Relaxed surfaces of Ti2V2C3 (R-3m)

Miller indices refer to the conventional cell with roughly a = 3.0 Å, c = 27.8 Å. A slab's termination, or an adsorbate's site, needn't be the most stable one. Unless it was free, the lattice is the bulk crystal's, which may come from another functional.

A (10-17) slab with CTi2V2 beyond the crystal's formula (C28Ti20V20), relaxed in r2SCAN:
68
Lattice="2.9915 0 0 0 22.4452 0 0 0 23.9018" pbc="T T F"
C 0 10.975 7.475
C 0 14.072 7.473
C 1.496 22.184 7.468
Ti 0 1.174 7.578
Ti 0 4.557 7.615
C 1.496 6.006 7.57
V 1.496 9.725 7.624
Ti 1.496 12.594 7.573
C 0 17.198 7.637
Ti 1.496 15.559 7.671
V 0 20.887 7.697
V 0 7.355 7.913
V 1.496 18.462 7.967
C 0 4.256 9.632
V 0 11.065 9.595
V 1.496 22.274 9.613
C 0 1.183 9.66
Ti 1.496 2.734 9.697
C 1.496 12.401 9.678
Ti 0 13.969 9.708
C 1.496 15.466 9.741
Ti 1.496 5.769 9.826
C 0 7.374 9.85
Ti 0 16.945 9.897
C 1.496 18.55 9.904
V 1.496 8.742 10.029
V 0 19.918 10.073
V 0 1.205 11.691
V 1.496 12.415 11.718
C 1.496 2.563 11.807
Ti 0 4.147 11.829
C 1.496 5.652 11.917
C 0 13.758 11.858
Ti 1.496 15.343 11.897
Ti 0 7.161 12.005
C 1.496 8.746 12.044
C 0 16.852 11.985
Ti 1.496 18.357 12.072
C 0 19.941 12.095
V 0 10.089 12.184
V 1.496 21.299 12.21
V 1.496 2.587 13.829
V 0 13.762 13.873
C 0 3.954 13.998
Ti 1.496 5.559 14.005
C 1.496 15.13 14.051
Ti 0 16.735 14.076
C 0 7.038 14.161
Ti 1.496 8.535 14.194
C 0 10.103 14.224
Ti 0 19.77 14.205
C 1.496 21.321 14.242
V 0 0.23 14.289
V 1.496 11.439 14.307
C 1.496 18.248 14.27
V 0 4.042 15.935
V 1.496 15.149 15.988
V 1.496 1.617 16.205
Ti 0 6.945 16.231
C 1.496 5.306 16.265
Ti 0 9.91 16.329
V 0 12.779 16.278
C 0 16.498 16.332
Ti 1.496 17.947 16.286
Ti 1.496 21.33 16.324
C 0 0.32 16.434
C 1.496 8.432 16.429
C 1.496 11.529 16.427

A (10-17) slab with C2Ti4 beyond the crystal's formula (C32Ti24V20), relaxed in r2SCAN:
76
Lattice="2.9915 0 0 0 22.4452 0 0 0 26.0846" pbc="T T F"
C 1.496 2.661 7.376
Ti 0 3.987 7.516
C 1.496 22.021 7.505
Ti 0 1.11 7.561
C 0 13.988 7.579
Ti 1.496 12.627 7.733
C 0 17.149 7.732
V 0 20.776 7.71
Ti 1.496 15.568 7.785
V 1.496 18.434 8.055
C 0 4.238 9.519
Ti 1.496 2.662 9.63
V 1.496 22.196 9.629
C 0 1.094 9.664
Ti 1.496 5.781 9.695
C 0 7.386 9.666
V 0 11.068 9.765
C 1.496 12.381 9.771
Ti 0 13.972 9.831
C 1.496 15.463 9.845
V 1.496 8.681 9.96
Ti 0 16.941 9.996
C 1.496 18.538 10.001
V 0 19.893 10.156
V 0 1.186 11.68
Ti 0 4.123 11.734
C 1.496 2.535 11.78
C 1.496 5.634 11.753
V 1.496 12.469 11.833
Ti 0 7.131 11.905
C 1.496 8.722 11.906
C 0 13.792 11.979
Ti 1.496 15.362 12.009
V 0 10.091 12.075
C 0 16.867 12.09
Ti 1.496 18.371 12.171
C 0 19.96 12.168
V 1.496 21.303 12.297
V 1.496 2.597 13.787
C 0 3.939 13.917
Ti 1.496 5.529 13.913
C 0 7.033 13.995
V 0 13.809 14.01
Ti 1.496 8.538 14.076
C 0 10.108 14.105
C 1.496 15.178 14.178
Ti 0 16.769 14.179
V 1.496 11.43 14.252
C 1.496 18.265 14.332
C 1.496 21.364 14.304
V 0 0.269 14.405
Ti 0 19.776 14.351
V 0 4.007 15.929
C 1.496 5.361 16.084
Ti 0 6.959 16.088
V 1.496 15.219 16.125
C 1.496 8.436 16.24
Ti 0 9.927 16.254
C 1.496 11.518 16.313
V 0 12.831 16.319
C 0 0.36 16.42
C 0 16.513 16.419
Ti 1.496 18.118 16.389
V 1.496 1.704 16.456
Ti 1.496 21.238 16.455
C 0 19.662 16.566
V 1.496 5.466 18.029
Ti 1.496 8.331 18.299
V 0 3.123 18.375
C 0 6.751 18.353
Ti 1.496 11.272 18.352
Ti 0 0.344 18.524
C 0 9.912 18.506
C 1.496 1.878 18.58
Ti 0 19.913 18.569
C 1.496 21.239 18.709
